Relaxed structures from a DFT study of a neutral Zn atom on In's site in clean InP(001)-2×4 with mixed dimers

They can include metastable forms and reference structures, such as a clean host or a free molecule. Learned potentials proposed many of the starting structures, and made any amorphous part.

A slab (H24In81P82Zn, net moment 1 μB), relaxed in r2SCAN+rVV10 with the first 56 atoms held:
188
Lattice="16.6476 0 0 0 16.6476 0 0 0 27.5" pbc="T T F"
H 0.994 0 6
H 3.168 0 6
H 7.33 0 6
H 9.317 0 6
H 11.492 0 6
H 15.654 0 6
H 3.168 4.162 6
H 5.155 4.162 6
H 7.33 4.162 6
H 11.492 4.162 6
H 13.479 4.162 6
H 15.654 4.162 6
H 0.994 8.324 6
H 3.168 8.324 6
H 7.33 8.324 6
H 9.317 8.324 6
H 11.492 8.324 6
H 15.654 8.324 6
H 3.168 12.486 6
H 5.155 12.486 6
H 7.33 12.486 6
H 11.492 12.486 6
H 13.479 12.486 6
H 15.654 12.486 6
P 2.081 0 6.929
P 6.243 0 6.929
P 10.405 0 6.929
P 14.567 0 6.929
P 2.081 4.162 6.929
P 6.243 4.162 6.929
P 10.405 4.162 6.929
P 14.567 4.162 6.929
P 2.081 8.324 6.929
P 6.243 8.324 6.929
P 10.405 8.324 6.929
P 14.567 8.324 6.929
P 2.081 12.486 6.929
P 6.243 12.486 6.929
P 10.405 12.486 6.929
P 14.567 12.486 6.929
In 2.081 2.081 8.4
In 6.243 2.081 8.4
In 10.405 2.081 8.4
In 14.567 2.081 8.4
In 2.081 6.243 8.4
In 6.243 6.243 8.4
In 10.405 6.243 8.4
In 14.567 6.243 8.4
In 2.081 10.405 8.4
In 6.243 10.405 8.4
In 10.405 10.405 8.4
In 14.567 10.405 8.4
In 2.081 14.567 8.4
In 6.243 14.567 8.4
In 10.405 14.567 8.4
In 14.567 14.567 8.4
P 4.173 2.045 9.876
P 12.515 2.046 9.877
P 0.021 2.105 9.871
P 8.344 2.11 9.869
P 0.02 6.216 9.868
P 8.344 6.214 9.868
P 4.175 6.28 9.877
P 12.514 6.28 9.878
P 0.021 10.429 9.871
P 4.173 10.368 9.875
P 8.344 10.436 9.868
P 12.515 10.369 9.877
P 0.02 14.539 9.87
P 8.344 14.537 9.867
P 4.174 14.602 9.877
P 12.515 14.602 9.878
In 4.177 4.162 11.311
In 12.561 4.163 11.313
In 0.045 8.321 11.32
In 8.369 8.325 11.31
In 4.175 12.484 11.312
In 12.563 12.485 11.314
In 0.045 16.645 11.321
In 8.369 16.646 11.311
In 4.223 0 11.395
In 12.613 0.001 11.393
In 0.094 4.162 11.36
In 8.419 4.163 11.367
In 4.225 8.325 11.397
In 12.61 8.326 11.395
In 0.094 12.485 11.363
In 8.419 12.488 11.369
P 6.314 0 12.822
P 10.472 0.001 12.776
P 6.281 4.159 12.758
P 10.505 4.16 12.805
P 14.652 4.168 12.809
P 2.106 8.315 12.839
P 6.317 8.332 12.825
P 10.469 8.333 12.78
P 6.279 12.485 12.758
P 10.508 12.485 12.804
P 14.653 12.485 12.813
P 2.106 16.642 12.84
P 2.135 4.168 12.852
P 14.68 8.316 12.881
P 2.134 12.484 12.856
P 14.68 16.644 12.883
In 6.287 6.223 14.244
In 10.492 6.251 14.244
In 2.087 2.086 14.317
In 6.306 2.101 14.256
In 10.474 2.074 14.257
In 14.692 2.112 14.317
In 2.084 6.238 14.34
In 14.696 6.214 14.339
In 2.087 10.399 14.321
In 6.31 10.433 14.263
In 10.469 10.407 14.264
In 14.693 10.425 14.321
In 6.284 14.544 14.251
In 14.69 14.537 14.335
In 2.09 14.561 14.335
In 10.496 14.572 14.252
P 4.209 2.105 15.712
P 8.39 2.096 15.706
P 12.571 2.104 15.713
P 4.21 6.219 15.732
P 8.39 6.228 15.661
P 12.571 6.221 15.731
P 4.21 10.42 15.717
P 12.57 10.419 15.717
P 8.39 10.464 15.721
P 4.206 14.54 15.738
P 8.39 14.547 15.664
P 12.574 14.541 15.738
P 0.066 2.109 15.897
P 0.066 6.228 15.932
P 0.066 10.399 15.901
P 0.066 14.55 15.917
In 4.193 0.013 17.138
In 12.6 0.012 17.14
In 4.181 8.327 17.145
In 8.387 8.324 17.091
In 12.613 8.327 17.146
In 8.387 16.622 17.117
In 4.23 4.152 17.224
In 8.394 4.183 17.167
In 12.539 4.153 17.223
In 4.237 12.465 17.23
In 8.394 12.543 17.223
In 12.533 12.465 17.228
In 0.064 0.018 17.388
In 0.064 8.324 17.437
In 0.071 12.463 17.435
In 0.071 4.155 17.472
P 6.311 8.295 18.533
P 10.473 8.295 18.523
P 6.298 16.579 18.548
P 10.485 16.579 18.539
P 6.362 4.185 18.681
P 10.417 4.184 18.689
P 6.339 12.541 18.715
P 10.44 12.541 18.722
P 2.209 0.062 18.845
P 14.576 0.059 18.854
P 2.245 4.129 18.923
P 14.534 4.13 18.913
P 2.233 8.355 18.88
P 14.551 8.353 18.889
P 2.219 12.42 18.899
P 14.56 12.419 18.889
In 3.238 14.581 19.827
In 13.543 14.575 19.828
In 3.364 6.259 19.895
In 13.415 6.256 19.898
In 6.482 2.005 20.038
In 10.311 2 20.04
In 3.474 2.062 20.008
In 13.31 2.064 20.002
In 3.482 10.38 20.026
In 13.301 10.381 20.024
In 6.504 10.36 20.051
In 10.281 10.354 20.05
In 6.288 6.282 20.213
In 10.491 6.288 20.209
In 6.05 14.609 20.304
In 10.732 14.613 20.301
Zn 8.389 7.714 21.216
In 8.391 15.773 21.352
P 8.394 1.661 21.701
P 8.392 9.975 21.714

A slab (H24In81P82Zn, net moment 1 μB), relaxed in r2SCAN+rVV10 with the first 56 atoms held:
188
Lattice="16.6476 0 0 0 16.6476 0 0 0 27.5" pbc="T T F"
H 0.994 0 6
H 3.168 0 6
H 7.33 0 6
H 9.317 0 6
H 11.492 0 6
H 15.654 0 6
H 3.168 4.162 6
H 5.155 4.162 6
H 7.33 4.162 6
H 11.492 4.162 6
H 13.479 4.162 6
H 15.654 4.162 6
H 0.994 8.324 6
H 3.168 8.324 6
H 7.33 8.324 6
H 9.317 8.324 6
H 11.492 8.324 6
H 15.654 8.324 6
H 3.168 12.486 6
H 5.155 12.486 6
H 7.33 12.486 6
H 11.492 12.486 6
H 13.479 12.486 6
H 15.654 12.486 6
P 2.081 0 6.929
P 6.243 0 6.929
P 10.405 0 6.929
P 14.567 0 6.929
P 2.081 4.162 6.929
P 6.243 4.162 6.929
P 10.405 4.162 6.929
P 14.567 4.162 6.929
P 2.081 8.324 6.929
P 6.243 8.324 6.929
P 10.405 8.324 6.929
P 14.567 8.324 6.929
P 2.081 12.486 6.929
P 6.243 12.486 6.929
P 10.405 12.486 6.929
P 14.567 12.486 6.929
In 2.081 2.081 8.4
In 6.243 2.081 8.4
In 10.405 2.081 8.4
In 14.567 2.081 8.4
In 2.081 6.243 8.4
In 6.243 6.243 8.4
In 10.405 6.243 8.4
In 14.567 6.243 8.4
In 2.081 10.405 8.4
In 6.243 10.405 8.4
In 10.405 10.405 8.4
In 14.567 10.405 8.4
In 2.081 14.567 8.4
In 6.243 14.567 8.4
In 10.405 14.567 8.4
In 14.567 14.567 8.4
P 4.175 2.045 9.876
P 12.511 2.046 9.878
P 0.023 2.105 9.87
P 8.345 2.111 9.869
P 0.021 6.214 9.866
P 8.344 6.214 9.867
P 4.177 6.279 9.877
P 12.511 6.279 9.879
P 0.021 10.429 9.87
P 4.175 10.368 9.875
P 8.344 10.435 9.869
P 12.513 10.369 9.877
P 0.021 14.541 9.866
P 8.344 14.538 9.868
P 4.177 14.603 9.877
P 12.511 14.603 9.879
In 8.37 -0.001 11.312
In 4.187 4.161 11.312
In 12.546 4.162 11.316
In 0.045 8.319 11.317
In 8.369 8.323 11.312
In 4.188 12.484 11.31
In 12.546 12.485 11.314
In 0.051 16.645 11.319
In 4.236 0.001 11.397
In 12.594 0.002 11.397
In 0.101 4.162 11.36
In 8.421 4.164 11.368
In 4.236 8.325 11.396
In 12.595 8.325 11.397
In 0.095 12.487 11.357
In 8.419 12.488 11.368
P 6.324 0.006 12.832
P 10.459 0 12.796
P 2.144 4.167 12.849
P 6.289 4.158 12.765
P 10.496 4.167 12.821
P 14.648 4.159 12.793
P 2.111 8.313 12.829
P 6.323 8.329 12.832
P 10.46 8.332 12.793
P 2.14 12.49 12.841
P 6.287 12.483 12.765
P 10.496 12.48 12.818
P 14.646 12.493 12.795
P 2.116 16.637 12.836
P 14.674 0.002 12.865
P 14.673 8.314 12.869
In 2.102 2.08 14.308
In 6.323 2.106 14.273
In 10.459 2.08 14.275
In 14.688 2.108 14.306
In 2.107 6.241 14.334
In 6.299 6.219 14.255
In 14.678 6.205 14.313
In 10.475 6.258 14.274
In 2.1 10.404 14.297
In 6.327 10.429 14.274
In 10.445 10.402 14.288
In 14.672 10.431 14.292
In 6.297 14.546 14.256
In 14.677 14.546 14.31
In 2.109 14.556 14.332
In 10.476 14.564 14.271
P 4.218 2.103 15.715
P 12.572 2.103 15.707
P 4.225 6.22 15.742
P 8.377 6.245 15.709
P 12.573 6.214 15.73
P 4.212 10.425 15.701
P 12.566 10.426 15.707
P 4.224 14.533 15.744
P 8.378 14.527 15.705
P 12.573 14.55 15.728
P 8.39 2.124 15.754
P 0.061 10.416 15.85
P 8.379 10.443 15.773
P 0.071 2.093 15.869
P 0.062 6.208 15.884
P 0.061 14.569 15.879
In 4.204 0.01 17.139
In 12.602 0.017 17.137
In 4.26 8.342 17.136
In 12.587 8.332 17.13
In 8.386 16.625 17.132
In 4.253 4.145 17.233
In 12.531 4.143 17.225
In 8.39 4.217 17.241
In 8.336 8.314 17.192
In 4.308 12.453 17.23
In 12.517 12.476 17.213
In 0.013 8.325 17.33
In 8.345 12.524 17.286
In 0.066 0.016 17.379
In 0.073 4.139 17.425
In 0.019 12.481 17.369
P 10.492 8.255 18.547
P 10.493 16.579 18.548
P 6.297 16.558 18.569
P 6.34 4.223 18.744
P 10.446 4.214 18.733
P 2.187 8.269 18.747
P 6.259 8.383 18.677
P 10.445 12.539 18.723
P 2.211 0.062 18.833
P 14.583 0.062 18.844
P 14.576 8.373 18.833
P 6.311 12.379 18.835
P 2.194 12.537 18.795
P 2.222 4.1 18.888
P 14.567 4.098 18.877
P 14.56 12.433 18.862
In 13.543 6.248 19.826
Zn 6.901 10.325 19.848
In 13.55 14.585 19.824
In 3.283 6.219 19.876
In 3.108 10.387 19.866
In 3.281 14.626 19.866
In 6.476 2.005 20.041
In 10.298 2.009 20.031
In 3.46 2.058 20.013
In 13.321 2.062 20.021
In 10.372 10.338 20.048
In 13.348 10.385 19.997
In 6.108 6.322 20.333
In 10.734 6.29 20.318
In 6.112 14.533 20.295
In 10.742 14.604 20.306
In 8.436 7.536 21.368
In 8.407 15.772 21.36
P 8.415 10.055 21.609
P 8.393 1.657 21.703

A slab (H24In81P82Zn, net moment 1 μB), relaxed in r2SCAN+rVV10 with the first 56 atoms held:
188
Lattice="16.6476 0 0 0 16.6476 0 0 0 27.5" pbc="T T F"
H 0.994 0 6
H 3.168 0 6
H 7.33 0 6
H 9.317 0 6
H 11.492 0 6
H 15.654 0 6
H 3.168 4.162 6
H 5.155 4.162 6
H 7.33 4.162 6
H 11.492 4.162 6
H 13.479 4.162 6
H 15.654 4.162 6
H 0.994 8.324 6
H 3.168 8.324 6
H 7.33 8.324 6
H 9.317 8.324 6
H 11.492 8.324 6
H 15.654 8.324 6
H 3.168 12.486 6
H 5.155 12.486 6
H 7.33 12.486 6
H 11.492 12.486 6
H 13.479 12.486 6
H 15.654 12.486 6
P 2.081 0 6.929
P 6.243 0 6.929
P 10.405 0 6.929
P 14.567 0 6.929
P 2.081 4.162 6.929
P 6.243 4.162 6.929
P 10.405 4.162 6.929
P 14.567 4.162 6.929
P 2.081 8.324 6.929
P 6.243 8.324 6.929
P 10.405 8.324 6.929
P 14.567 8.324 6.929
P 2.081 12.486 6.929
P 6.243 12.486 6.929
P 10.405 12.486 6.929
P 14.567 12.486 6.929
In 2.081 2.081 8.4
In 6.243 2.081 8.4
In 10.405 2.081 8.4
In 14.567 2.081 8.4
In 2.081 6.243 8.4
In 6.243 6.243 8.4
In 10.405 6.243 8.4
In 14.567 6.243 8.4
In 2.081 10.405 8.4
In 6.243 10.405 8.4
In 10.405 10.405 8.4
In 14.567 10.405 8.4
In 2.081 14.567 8.4
In 6.243 14.567 8.4
In 10.405 14.567 8.4
In 14.567 14.567 8.4
P 4.173 2.045 9.875
P 12.515 2.047 9.877
P 0.02 2.107 9.871
P 8.344 2.111 9.869
P 0.021 6.217 9.868
P 8.344 6.214 9.868
P 4.176 6.28 9.877
P 12.513 6.28 9.878
P 0.021 10.429 9.871
P 4.173 10.368 9.875
P 8.344 10.436 9.869
P 12.515 10.369 9.877
P 0.021 14.536 9.869
P 8.344 14.536 9.868
P 4.175 14.602 9.876
P 12.513 14.602 9.877
In 8.367 -0.002 11.31
In 4.179 4.162 11.312
In 12.56 4.163 11.313
In 0.047 8.321 11.321
In 8.369 8.324 11.31
In 4.178 12.484 11.312
In 12.559 12.485 11.313
In 0.046 16.644 11.317
In 4.226 0 11.394
In 12.608 0.001 11.392
In 0.096 4.164 11.361
In 8.418 4.164 11.368
In 4.227 8.325 11.396
In 12.609 8.326 11.395
In 0.097 12.483 11.365
In 8.417 12.487 11.37
P 6.315 0.003 12.824
P 10.469 0.003 12.777
P 6.282 4.158 12.76
P 10.505 4.161 12.807
P 14.652 4.171 12.808
P 2.109 8.315 12.838
P 6.318 8.332 12.827
P 10.468 8.331 12.782
P 6.279 12.483 12.763
P 10.504 12.485 12.807
P 14.65 12.488 12.808
P 2.107 16.642 12.834
P 2.137 4.169 12.852
P 14.678 8.316 12.88
P 2.139 12.482 12.858
P 14.679 16.639 12.875
In 6.286 6.223 14.246
In 10.495 6.25 14.25
In 2.093 2.083 14.312
In 6.307 2.102 14.263
In 10.466 2.076 14.259
In 14.695 2.107 14.304
In 2.088 6.24 14.341
In 14.697 6.215 14.341
In 2.099 10.396 14.325
In 6.308 10.43 14.269
In 10.464 10.405 14.266
In 14.69 10.428 14.313
In 6.283 14.546 14.251
In 14.685 14.537 14.332
In 2.087 14.563 14.331
In 10.492 14.574 14.253
P 4.209 2.109 15.715
P 8.388 2.107 15.719
P 12.574 2.095 15.699
P 4.213 6.214 15.734
P 8.39 6.225 15.664
P 12.573 6.222 15.738
P 4.218 10.406 15.737
P 12.568 10.423 15.713
P 8.388 10.459 15.731
P 4.203 14.547 15.733
P 12.57 14.542 15.739
P 8.387 14.553 15.668
P 0.067 2.1 15.88
P 0.068 6.228 15.928
P 0.066 10.409 15.885
P 0.062 14.552 15.912
In 4.195 0.017 17.14
In 12.6 0.015 17.14
In 8.384 8.315 17.096
In 12.61 8.336 17.145
In 8.382 16.629 17.125
In 12.545 4.136 17.21
In 4.233 4.152 17.239
In 8.378 4.195 17.19
In 4.186 8.304 17.168
In 4.233 12.474 17.221
In 8.39 12.545 17.222
In 12.527 12.466 17.228
In 0.062 0.019 17.383
In 0.088 8.339 17.415
In 0.06 12.465 17.427
In 0.102 4.141 17.452
P 10.474 8.282 18.534
P 10.486 16.579 18.541
P 6.327 8.274 18.582
P 6.295 16.605 18.557
P 6.355 4.223 18.713
P 10.431 4.175 18.679
P 10.434 12.547 18.726
P 6.332 12.555 18.704
P 2.204 0.063 18.842
P 14.575 0.06 18.852
P 14.561 4.091 18.883
P 2.237 4.151 18.92
P 2.222 8.325 18.88
P 14.574 8.388 18.867
P 2.208 12.435 18.89
P 14.554 12.417 18.889
In 13.544 6.248 19.819
Zn 6.116 6.266 19.803
In 3.235 14.59 19.831
In 13.542 14.578 19.826
In 10.287 2.002 20.035
In 3.445 2.085 19.987
In 13.3 2.057 20.017
In 3.415 6.253 19.968
In 3.423 10.368 19.971
In 10.253 10.356 20.034
In 13.288 10.386 20.035
In 6.438 2.034 20.064
In 6.398 10.389 20.068
In 10.694 6.256 20.204
In 6.045 14.62 20.297
In 10.731 14.621 20.312
In 8.242 7.495 21.136
In 8.381 15.78 21.35
P 8.379 1.666 21.702
P 8.337 10.002 21.69

A slab (H24In81P82Zn, net moment 1 μB), relaxed in r2SCAN+rVV10 with the first 56 atoms held:
188
Lattice="16.6476 0 0 0 16.6476 0 0 0 27.5" pbc="T T F"
H 0.994 0 6
H 3.168 0 6
H 7.33 0 6
H 9.317 0 6
H 11.492 0 6
H 15.654 0 6
H 3.168 4.162 6
H 5.155 4.162 6
H 7.33 4.162 6
H 11.492 4.162 6
H 13.479 4.162 6
H 15.654 4.162 6
H 0.994 8.324 6
H 3.168 8.324 6
H 7.33 8.324 6
H 9.317 8.324 6
H 11.492 8.324 6
H 15.654 8.324 6
H 3.168 12.486 6
H 5.155 12.486 6
H 7.33 12.486 6
H 11.492 12.486 6
H 13.479 12.486 6
H 15.654 12.486 6
P 2.081 0 6.929
P 6.243 0 6.929
P 10.405 0 6.929
P 14.567 0 6.929
P 2.081 4.162 6.929
P 6.243 4.162 6.929
P 10.405 4.162 6.929
P 14.567 4.162 6.929
P 2.081 8.324 6.929
P 6.243 8.324 6.929
P 10.405 8.324 6.929
P 14.567 8.324 6.929
P 2.081 12.486 6.929
P 6.243 12.486 6.929
P 10.405 12.486 6.929
P 14.567 12.486 6.929
In 2.081 2.081 8.4
In 6.243 2.081 8.4
In 10.405 2.081 8.4
In 14.567 2.081 8.4
In 2.081 6.243 8.4
In 6.243 6.243 8.4
In 10.405 6.243 8.4
In 14.567 6.243 8.4
In 2.081 10.405 8.4
In 6.243 10.405 8.4
In 10.405 10.405 8.4
In 14.567 10.405 8.4
In 2.081 14.567 8.4
In 6.243 14.567 8.4
In 10.405 14.567 8.4
In 14.567 14.567 8.4
P 4.173 2.045 9.875
P 12.515 2.047 9.877
P 0.02 2.107 9.871
P 8.344 2.11 9.868
P 0.021 6.217 9.868
P 8.344 6.215 9.867
P 4.175 6.28 9.877
P 12.513 6.28 9.878
P 0.021 10.428 9.871
P 4.173 10.368 9.875
P 8.344 10.436 9.868
P 12.515 10.37 9.877
P 0.021 14.535 9.869
P 8.344 14.536 9.867
P 4.174 14.601 9.876
P 12.514 14.603 9.878
In 4.178 4.162 11.312
In 12.56 4.163 11.313
In 0.049 8.321 11.322
In 8.368 8.325 11.31
In 4.177 12.484 11.312
In 12.562 12.485 11.313
In 0.044 16.643 11.316
In 8.366 16.646 11.31
In 4.223 0 11.394
In 12.608 0.002 11.394
In 0.097 4.164 11.362
In 8.418 4.164 11.367
In 4.227 8.325 11.396
In 12.61 8.326 11.395
In 0.099 12.482 11.365
In 8.417 12.488 11.37
P 6.313 0.001 12.822
P 10.467 0.006 12.778
P 6.281 4.157 12.757
P 10.504 4.161 12.806
P 14.652 4.17 12.808
P 2.109 8.313 12.84
P 6.318 8.333 12.825
P 10.469 8.333 12.78
P 6.278 12.485 12.761
P 10.506 12.487 12.805
P 14.653 12.487 12.809
P 2.103 16.64 12.834
P 2.136 4.17 12.854
P 14.68 8.315 12.88
P 2.139 12.48 12.86
P 14.679 16.64 12.877
In 6.283 6.222 14.241
In 10.492 6.251 14.246
In 2.088 2.082 14.311
In 6.303 2.1 14.26
In 10.46 2.078 14.263
In 14.692 2.108 14.307
In 2.093 6.24 14.347
In 14.699 6.215 14.341
In 2.104 10.394 14.329
In 6.307 10.433 14.267
In 10.467 10.407 14.264
In 14.696 10.427 14.314
In 6.278 14.546 14.253
In 14.687 14.537 14.333
In 2.087 14.562 14.332
In 10.492 14.575 14.25
P 4.205 2.106 15.709
P 8.38 2.113 15.721
P 12.57 2.096 15.7
P 4.218 6.212 15.738
P 8.387 6.229 15.657
P 12.572 6.222 15.733
P 4.222 10.401 15.737
P 12.572 10.425 15.71
P 8.389 10.465 15.724
P 4.2 14.545 15.738
P 12.57 14.541 15.736
P 8.387 14.555 15.663
P 0.063 2.1 15.884
P 0.069 6.227 15.933
P 0.07 10.405 15.892
P 0.063 14.55 15.916
In 4.186 0.021 17.139
In 12.599 0.012 17.137
In 8.377 8.321 17.088
In 12.621 8.336 17.138
In 8.379 16.63 17.12
In 4.238 4.144 17.239
In 12.539 4.14 17.207
In 8.357 4.205 17.189
In 4.221 8.301 17.177
In 4.229 12.466 17.221
In 8.391 12.549 17.217
In 12.528 12.467 17.227
In 0.066 0.018 17.388
In 0.095 8.334 17.423
In 0.066 12.463 17.432
In 0.094 4.141 17.457
P 10.476 8.293 18.512
P 10.483 16.576 18.536
P 6.347 8.26 18.594
P 6.29 16.591 18.552
P 6.339 4.23 18.716
P 10.416 4.164 18.668
P 10.434 12.541 18.722
P 6.331 12.573 18.7
P 2.205 0.077 18.848
P 14.573 0.058 18.852
P 2.24 4.137 18.918
P 14.547 4.105 18.889
P 2.244 8.328 18.879
P 14.572 8.377 18.874
P 2.212 12.414 18.897
P 14.554 12.42 18.889
Zn 2.932 6.238 19.564
In 13.502 6.253 19.837
In 3.224 14.586 19.821
In 13.535 14.578 19.829
In 6.484 2.033 20.02
In 10.306 1.995 20.038
In 3.47 2.086 20.035
In 13.307 2.059 20.007
In 10.27 10.35 20.037
In 3.457 10.359 20.017
In 6.445 10.395 20.021
In 13.295 10.385 20.025
In 10.63 6.264 20.154
In 5.635 6.265 20.255
In 6.032 14.624 20.306
In 10.722 14.616 20.304
In 8.192 7.496 21.168
In 8.377 15.782 21.348
P 8.388 1.669 21.695
P 8.345 10.007 21.684

A slab (H24In81P82Zn, net moment 1 μB), relaxed in r2SCAN+rVV10 with the first 56 atoms held:
188
Lattice="16.6476 0 0 0 16.6476 0 0 0 27.5" pbc="T T F"
H 0.994 0 6
H 3.168 0 6
H 7.33 0 6
H 9.317 0 6
H 11.492 0 6
H 15.654 0 6
H 3.168 4.162 6
H 5.155 4.162 6
H 7.33 4.162 6
H 11.492 4.162 6
H 13.479 4.162 6
H 15.654 4.162 6
H 0.994 8.324 6
H 3.168 8.324 6
H 7.33 8.324 6
H 9.317 8.324 6
H 11.492 8.324 6
H 15.654 8.324 6
H 3.168 12.486 6
H 5.155 12.486 6
H 7.33 12.486 6
H 11.492 12.486 6
H 13.479 12.486 6
H 15.654 12.486 6
P 2.081 0 6.929
P 6.243 0 6.929
P 10.405 0 6.929
P 14.567 0 6.929
P 2.081 4.162 6.929
P 6.243 4.162 6.929
P 10.405 4.162 6.929
P 14.567 4.162 6.929
P 2.081 8.324 6.929
P 6.243 8.324 6.929
P 10.405 8.324 6.929
P 14.567 8.324 6.929
P 2.081 12.486 6.929
P 6.243 12.486 6.929
P 10.405 12.486 6.929
P 14.567 12.486 6.929
In 2.081 2.081 8.4
In 6.243 2.081 8.4
In 10.405 2.081 8.4
In 14.567 2.081 8.4
In 2.081 6.243 8.4
In 6.243 6.243 8.4
In 10.405 6.243 8.4
In 14.567 6.243 8.4
In 2.081 10.405 8.4
In 6.243 10.405 8.4
In 10.405 10.405 8.4
In 14.567 10.405 8.4
In 2.081 14.567 8.4
In 6.243 14.567 8.4
In 10.405 14.567 8.4
In 14.567 14.567 8.4
P 0.021 2.108 9.87
P 4.175 2.051 9.877
P 8.344 2.114 9.869
P 12.514 2.052 9.879
P 0.02 6.217 9.867
P 8.344 6.216 9.867
P 4.176 6.282 9.876
P 12.513 6.282 9.878
P 0.021 10.427 9.87
P 4.174 10.367 9.875
P 8.344 10.434 9.869
P 12.515 10.368 9.876
P 0.02 14.534 9.867
P 8.344 14.533 9.867
P 4.176 14.597 9.877
P 12.513 14.597 9.878
In 4.191 4.169 11.316
In 12.548 4.169 11.317
In 0.045 8.32 11.32
In 8.369 8.324 11.317
In 4.19 12.479 11.317
In 12.549 12.479 11.318
In 0.045 16.643 11.31
In 8.368 16.645 11.303
In 4.229 0 11.386
In 12.607 0 11.385
In 0.095 4.166 11.36
In 8.419 4.167 11.37
In 4.238 8.326 11.398
In 12.597 8.326 11.398
In 0.095 12.481 11.363
In 8.419 12.484 11.372
P 6.317 0.001 12.818
P 10.469 0.002 12.772
P 2.14 4.171 12.847
P 6.289 4.178 12.774
P 10.498 4.178 12.82
P 14.648 4.172 12.803
P 2.111 8.315 12.832
P 6.319 8.333 12.833
P 10.466 8.333 12.789
P 2.14 12.484 12.849
P 6.287 12.468 12.773
P 10.5 12.468 12.819
P 14.647 12.485 12.806
P 2.107 16.637 12.825
P 14.675 8.316 12.875
P 14.679 16.638 12.868
In 6.317 2.105 14.246
In 10.462 2.078 14.246
In 6.29 14.541 14.241
In 10.489 14.569 14.241
In 2.091 2.079 14.293
In 14.688 2.106 14.293
In 2.102 6.242 14.334
In 6.337 6.239 14.281
In 14.679 6.218 14.332
In 10.443 6.266 14.282
In 2.104 10.398 14.311
In 6.363 10.419 14.299
In 10.416 10.393 14.3
In 14.676 10.425 14.311
In 14.688 14.537 14.324
In 2.092 14.561 14.325
P 4.209 2.092 15.693
P 8.39 2.112 15.714
P 12.571 2.092 15.693
P 4.221 6.222 15.737
P 12.561 6.224 15.736
P 8.389 6.363 15.75
P 4.224 10.417 15.712
P 12.557 10.416 15.712
P 4.208 14.541 15.727
P 8.39 14.543 15.664
P 12.573 14.543 15.725
P 8.389 10.337 15.812
P 0.066 2.091 15.865
P 0.066 6.226 15.906
P 0.067 10.418 15.868
P 0.066 14.551 15.906
In 4.192 0.009 17.127
In 12.601 0.009 17.129
In 8.394 4.249 17.119
Zn 8.389 8.324 17.074
In 8.388 16.625 17.109
In 4.229 4.135 17.198
In 12.54 4.137 17.195
In 4.235 8.333 17.155
In 12.559 8.332 17.155
In 4.237 12.466 17.214
In 8.394 12.492 17.169
In 12.532 12.467 17.211
In 0.064 0.016 17.375
In 0.071 4.139 17.413
In 0.064 8.34 17.37
In 0.071 12.465 17.421
P 6.442 8.312 18.439
P 10.345 8.313 18.428
P 6.297 16.579 18.544
P 10.487 16.579 18.534
P 6.366 4.156 18.653
P 10.414 4.155 18.66
P 6.345 12.563 18.687
P 10.434 12.562 18.693
P 2.207 0.059 18.836
P 14.577 0.056 18.845
P 2.209 8.401 18.835
P 14.576 8.398 18.845
P 2.216 4.08 18.886
P 14.562 4.081 18.876
P 2.216 12.423 18.887
P 14.563 12.423 18.876
In 3.191 6.259 19.78
In 13.585 6.255 19.785
In 3.235 14.578 19.82
In 13.544 14.573 19.822
In 3.479 2.042 20.015
In 6.493 1.999 20.033
In 10.301 1.993 20.036
In 13.306 2.045 20.008
In 6.03 6.301 20.023
In 10.746 6.306 20.019
In 3.482 10.394 20.019
In 6.498 10.363 19.968
In 10.294 10.357 19.969
In 13.304 10.396 20.013
In 6.047 14.607 20.295
In 10.733 14.611 20.29
In 8.389 7.586 21.151
In 8.39 15.764 21.348
P 8.394 1.655 21.706
P 8.394 10.072 21.667
